Relaxed point defects in ZnSnS2 (Pnma)

Each is one defect in a periodic cell, named by the atoms that it adds and removes. Nearby atoms may have rearranged, and its site needn't be the most stable one. Unless it was free, the lattice is the bulk crystal's, which may come from another functional.

One S vacancy (S47Sn24Zn24), relaxed in HSE06+D3(BJ):
95
Lattice="12.016 0 0 -6.008 -11.5478 0 0 0 -14.9077" pbc="T T T"
Sn 1.184 -10.585 -14.036
Sn 1.097 -6.771 -13.973
Sn 7.167 -6.741 -13.999
Sn 1.159 -2.883 -13.999
Sn 7.105 -2.852 -13.973
Sn -4.353 -10.585 -13.723
S 3.675 -10.585 -13.491
S -2.377 -6.877 -13.411
S 3.595 -6.717 -13.423
S 9.603 -2.906 -13.423
S 3.631 -2.746 -13.411
Zn -1.808 -8.985 -12.358
Zn 4.2 -0.638 -12.358
S 0.542 -8.725 -12.287
Zn 4.281 -8.665 -12.315
Zn -1.768 -4.884 -12.325
S 0.586 -4.818 -12.295
S 6.594 -4.805 -12.295
Zn 4.24 -4.739 -12.325
Zn 10.289 -0.959 -12.315
S 6.55 -0.898 -12.287
S 6.63 -8.644 -12.248
S 0.622 -0.979 -12.248
S -2.399 -8.689 -10.094
Zn 1.234 -8.679 -10.067
S 3.59 -8.665 -10.095
S -2.41 -4.826 -10.09
Zn 1.248 -4.815 -10.067
S 3.598 -4.798 -10.09
Zn 7.256 -4.808 -10.067
S 9.598 -0.959 -10.095
S 3.609 -0.934 -10.094
Zn 7.242 -0.944 -10.067
Zn 7.271 -8.645 -10.023
Zn 1.263 -0.978 -10.023
S -5.398 -10.585 -8.897
S 0.612 -10.585 -8.883
S 0.617 -6.743 -8.926
S 6.623 -6.721 -8.894
S 0.615 -2.902 -8.894
S 6.625 -2.88 -8.926
Sn -1.893 -10.585 -8.363
Sn 4.125 -10.585 -8.371
Sn -1.869 -6.751 -8.379
Sn 4.126 -6.734 -8.377
Sn 4.139 -2.872 -8.379
Sn 10.134 -2.889 -8.377
Sn -4.15 -8.659 -6.553
Sn 1.865 -4.814 -6.552
Sn 7.873 -4.809 -6.552
Sn 1.858 -0.964 -6.553
Sn 1.867 -8.656 -6.549
Sn 7.875 -0.967 -6.549
S -0.624 -8.652 -6.009
S 5.378 -8.655 -5.993
S -0.625 -4.815 -5.99
S 5.383 -4.808 -5.99
S 5.384 -0.971 -6.009
S 11.386 -0.968 -5.993
Zn -1.259 -10.585 -4.881
Zn 4.749 -10.585 -4.853
S -3.61 -10.585 -4.849
S 2.401 -10.585 -4.841
Zn -1.258 -6.742 -4.846
S 2.395 -6.734 -4.822
Zn 4.743 -6.732 -4.842
S 8.409 -6.726 -4.839
Zn -1.265 -2.891 -4.842
S 2.401 -2.897 -4.839
Zn 4.75 -2.881 -4.846
S 8.403 -2.89 -4.822
S -0.582 -10.585 -2.665
Zn -4.276 -10.585 -2.625
Zn 1.767 -10.585 -2.611
S 5.398 -10.585 -2.619
S -0.599 -6.748 -2.607
Zn 1.76 -6.743 -2.592
S 5.394 -6.726 -2.608
Zn 7.74 -6.704 -2.623
S -0.614 -2.897 -2.608
Zn 1.732 -2.919 -2.623
S 5.409 -2.875 -2.607
Zn 7.768 -2.88 -2.592
S 2.403 -8.665 -1.455
S -3.622 -8.646 -1.525
S 2.386 -0.977 -1.525
S 8.411 -0.958 -1.455
S 2.371 -4.815 -1.434
S 8.379 -4.808 -1.434
Sn -1.157 -8.668 -0.951
Sn 4.851 -0.955 -0.951
Sn 4.897 -8.67 -0.877
Sn -1.151 -4.81 -0.886
Sn 4.857 -4.813 -0.886
Sn 10.905 -0.953 -0.877
